Computed properties of AuSiAs (R3m)

The starting structure is a guess, made by putting other elements into another crystal's structure, and relaxing or resizing it with learned potentials.

Method
Structure relaxed by r2SCAN in the program VASP. Also run on that structure: the hybrid HSE06 (VASP).

Computing times, on virtual CPUs of a shared Intel Xeon server
Method | k-points | One run
r2SCAN (VASP) | 9×9×9 | not given
SCAN (GPAW) | 9×9×9 | 4.5 min on 2 CPUs
OFR2 (VASP) | 9×9×9 | not given
r2SCAN0 (VASP) | 5×5×5 | not given
HSE06 (VASP) | 5×5×5 | not given
RPA@r2SCAN (VASP) | n/a | not given
One run is the wall time to compute the 3-atom cell from scratch, at fixed geometry with those k-points, plus any analysis of its bands, orbitals and charges, which differs between methods. The RPA's time for a cell covers about twenty starts of its program, on the primitive cell and several k-meshes, which count as one run.

A mobility here is the drift mobility that phonons alone allow, with no impurities, defects or alloy disorder; a Hall mobility can be 0.6 to 2 times that. It is from the Boltzmann equation at the r2SCAN geometry, with bands fitted to a separate HSE06 run and spin–orbit coupling added. The phonons and couplings are PBEsol's, as the program for them takes no meta-GGA. The phonons are adjusted to match the speeds of sound and zone-centre vibrations of r2SCAN (VASP), and PBEsol's permittivity is lowered by a rule tuned to measured ones. In tests with r2SCAN the mobility was 0.7 to 1.2 times the highest measured one for the purest crystals (Si, Ge, GaAs and InP). Across 33 crystals this ratio was typically 1.3, as it was with PBEsol, and between 0.8 and 5 in four cases out of five. A change of under about 10% can be numerical. For holes, two kinds of valley lie so close in energy that HSE06's usual error could change the mobility greatly.

Structure
data_AuSiAs
_symmetry_space_group_name_H-M 'R3m'
_symmetry_Int_Tables_number 160
_cell_length_a 3.649
_cell_length_b 3.649
_cell_length_c 17.672
_cell_angle_alpha 90
_cell_angle_beta 90
_cell_angle_gamma 120
loop_
_atom_site_label
_atom_site_fract_x
_atom_site_fract_y
_atom_site_fract_z
Si1 0 0 0.131
As1 0 0 0.8593
Au1 0 0 0

Properties
Method | Band gap (eV) | Formation energy (eV/atom) | Volume per atom (Å³) | Electron mobility at 300 K (mean over directions), in cm²/(V s)
r2SCAN | 1.03 | −0.109 | 22.64 | 3209
HSE06 | 1.37 | n/a | n/a | n/a

In r2SCAN the gap is indirect; the valence edge is mainly As p. r2SCAN0 typically makes a semiconductor's gap 0.7 eV too wide. The hybrid r2SCAN0 in the program VASP disagrees on the band gap, giving 2.13 eV. PBEsol+D3 in the program GPAW disagrees on the band gap, giving 0.33 eV.

Stability
At 0 K, r2SCAN finds no imaginary vibration at the zone centre, though the machine-learned potential PET-OMat-S finds a vibration that is very soft or unstable. The RPA's numerical error is about 5 meV per atom in a crystal with a clear gap and 15 in one without, or at times three times that, so it doesn't resolve smaller differences. In RPA@r2SCAN (VASP), at the r2SCAN geometry, this crystal's formation energy from the elements is −0.047 eV/atom.